Relaxed structures: Ia-3 Dy2O3(110) on F-43m ZnTe(110)

2 cells of Dy2O3(110) on 6 of ZnTe(110), with [001] along [1-1-1]; the film is strained by −0.3% and −0.3% in the plane and +0.3% along its normal. The learned potential PET-MAD placed the film on the substrate, for up to three pairs of terminations. DFT then relaxed up to 6 Å on each side of the interface, with the rest of the substrate held and the rest of the film rigid, and the same atoms of each slab alone.

The strained slab of Ia-3 Dy2O3(110) alone (80 Dy and 120 O atoms), relaxed in r2SCAN+rVV10:
200
Lattice="8.606 6.0853 0 -8.606 12.1707 0 0 0 30.72" pbc="T T F"
O 2.029 6.528 6.744
O -6.577 9.571 6.744
O 8.476 6.258 6.812
O -0.13 9.301 6.812
Dy 0.109 2.344 6.931
Dy 0.11 11.472 6.931
O 4.627 3.845 6.977
O -0.352 4.508 7.035
O -3.979 6.888 6.977
O -0.352 13.636 7.036
Dy 2.061 8.666 7.124
Dy -6.545 11.708 7.124
Dy -2.246 5.647 7.159
Dy -2.246 14.775 7.16
Dy 4.031 5.916 7.309
O 4.223 8.196 7.327
Dy -4.575 8.959 7.309
O -4.383 11.239 7.327
O 2.085 1.855 7.391
O 2.086 10.983 7.391
Dy 0.855 5.799 8.465
Dy 0.855 14.927 8.465
O -3.278 4.641 8.701
O -1.285 6.677 8.746
O -3.278 13.769 8.701
O -1.285 15.805 8.747
O -0.942 2.089 8.756
Dy 3.449 2.856 8.784
O -0.942 11.217 8.756
Dy 3.449 11.984 8.784
Dy 7.724 5.855 8.856
Dy -0.882 8.898 8.856
O 2.899 5.027 8.998
O 5.534 6.219 8.999
O 1.266 8.019 9.033
O -5.707 8.07 8.998
O -3.072 9.262 8.999
O -7.34 11.061 9.033
Dy 5.426 8.498 9.111
Dy -3.18 11.541 9.111
O 2.103 1.974 10.418
O 2.103 11.102 10.418
O 0.188 4.885 10.494
Dy -2.057 5.473 10.534
O 0.188 14.013 10.494
Dy -2.057 14.601 10.534
O 3.92 7.927 10.674
O -4.686 10.97 10.673
Dy -0.045 2.637 10.765
O 4.561 3.431 10.814
Dy 4.236 5.673 10.757
O -4.045 6.474 10.814
Dy -4.37 8.716 10.757
Dy -0.046 11.765 10.765
O 8.309 6.465 10.976
Dy 1.946 8.918 10.987
O -0.297 9.508 10.976
Dy -6.66 11.961 10.987
O -2.206 3.323 11.072
O -2.206 12.451 11.072
Dy 3.034 2.828 12.374
Dy 3.034 11.956 12.374
O 2.95 5.152 12.538
O -1.414 6.346 12.463
O 5.595 6.348 12.453
O -5.656 8.194 12.538
O -3.011 9.391 12.453
O -1.414 15.474 12.463
Dy 0.741 5.481 12.618
Dy 5.047 8.527 12.617
Dy -3.559 11.57 12.617
Dy 0.741 14.609 12.618
O 1.165 7.675 12.699
O -7.441 10.718 12.699
O 0.834 3.163 12.772
O 3.171 9.77 12.781
O 0.834 12.291 12.772
O -5.435 12.813 12.781
Dy 7.612 5.487 12.862
Dy -0.994 8.529 12.862
O -2.292 3.434 14.172
Dy 4.378 5.486 14.25
Dy -4.228 8.529 14.25
O -2.292 12.562 14.172
O 4.196 3.161 14.259
O 4.196 12.29 14.259
O 0.082 0.641 14.408
O 0.082 9.769 14.408
Dy -2.208 5.68 14.492
Dy 2.097 8.722 14.492
Dy -6.509 11.765 14.492
Dy -2.208 14.808 14.492
O 4.11 7.676 14.578
O -4.496 10.719 14.578
Dy -0.189 2.832 14.735
O -0.006 5.157 14.725
Dy -0.189 11.96 14.735
O -0.006 14.285 14.725
O 6.482 4.882 14.812
O -2.124 7.925 14.812
Dy 5.188 8.916 16.123
Dy -3.418 11.959 16.123
O 3.355 5.153 16.214
O 1.019 7.675 16.203
O -5.251 8.196 16.214
O 1.019 16.802 16.203
O 3.025 9.771 16.286
O -5.581 12.813 16.286
Dy 3.451 2.836 16.366
O 1.24 3.165 16.447
Dy 7.749 5.872 16.367
Dy -0.857 8.915 16.367
Dy 3.451 11.964 16.366
O 1.24 12.293 16.447
O -3.001 5.014 16.521
O 7.202 8.053 16.531
O -1.404 11.096 16.531
O -3.001 14.142 16.521
Dy 1.155 5.487 16.611
Dy 1.155 14.614 16.611
O 6.391 5.008 17.921
O -2.215 8.051 17.921
O 4.487 7.933 18.009
Dy 2.235 8.534 17.998
O -4.119 10.975 18.009
Dy -6.371 11.576 17.998
Dy -0.056 2.635 18.242
O -0.371 4.883 18.157
Dy 4.246 5.68 18.242
Dy -4.36 8.723 18.242
Dy -0.056 11.763 18.242
O -0.371 14.011 18.157
O 0.258 0.387 18.329
O 0.258 9.515 18.329
O 4.006 3.427 18.473
Dy -2.346 5.87 18.484
O 4.006 12.555 18.473
Dy -2.346 14.998 18.484
O 2.101 6.352 18.563
O -6.505 9.395 18.563
O 1.307 3.314 19.94
Dy 7.319 5.862 19.877
Dy -1.287 8.904 19.877
O 1.307 12.442 19.94
O -1.361 2.116 20.027
O 2.892 9.412 19.958
O -1.361 11.244 20.027
O -5.714 12.455 19.958
Dy 0.739 5.504 20.117
Dy 5.044 8.522 20.101
Dy -3.562 11.565 20.101
Dy 0.739 14.632 20.117
O -3.142 4.631 20.201
O -3.142 13.759 20.201
Dy 3.33 2.444 20.331
O 5.109 6.187 20.303
O -1.142 6.717 20.278
O -3.496 9.23 20.303
Dy 3.33 11.572 20.331
O -1.142 15.845 20.278
O -0.079 0.151 21.708
Dy 0.083 2.48 21.742
O 2.006 6.518 21.699
O -0.079 9.279 21.708
O -6.599 9.56 21.699
Dy 0.083 11.608 21.742
O 4.394 3.669 21.948
O -4.212 6.711 21.948
Dy 2.114 8.75 22.032
Dy -6.492 11.793 22.032
O -0.164 4.649 22.064
Dy -2.171 5.654 22.098
O -0.164 13.777 22.064
Dy -2.171 14.782 22.098
O 4.334 8.221 22.224
O -4.272 11.264 22.224
O 2.185 1.874 22.345
O 2.185 11.002 22.345
Dy 4.13 5.869 22.357
Dy -4.476 8.912 22.357
Dy 0.917 6.008 23.56
O -1.164 6.822 23.589
Dy 0.917 15.136 23.56
O -1.164 15.95 23.589
O -0.958 2.129 23.651
Dy 3.461 2.86 23.724
Dy 7.79 5.888 23.742
Dy -0.816 8.93 23.742
O -0.958 11.257 23.651
Dy 3.461 11.988 23.724
O 5.205 10.686 23.779
O -3.401 13.729 23.779
O 5.585 6.337 23.909
Dy 5.598 8.523 23.945
O -3.021 9.38 23.909
Dy -3.008 11.566 23.945
O 2.733 4.851 23.978
O 1.288 8.162 23.986
O -7.319 11.205 23.986
O 2.733 13.979 23.978
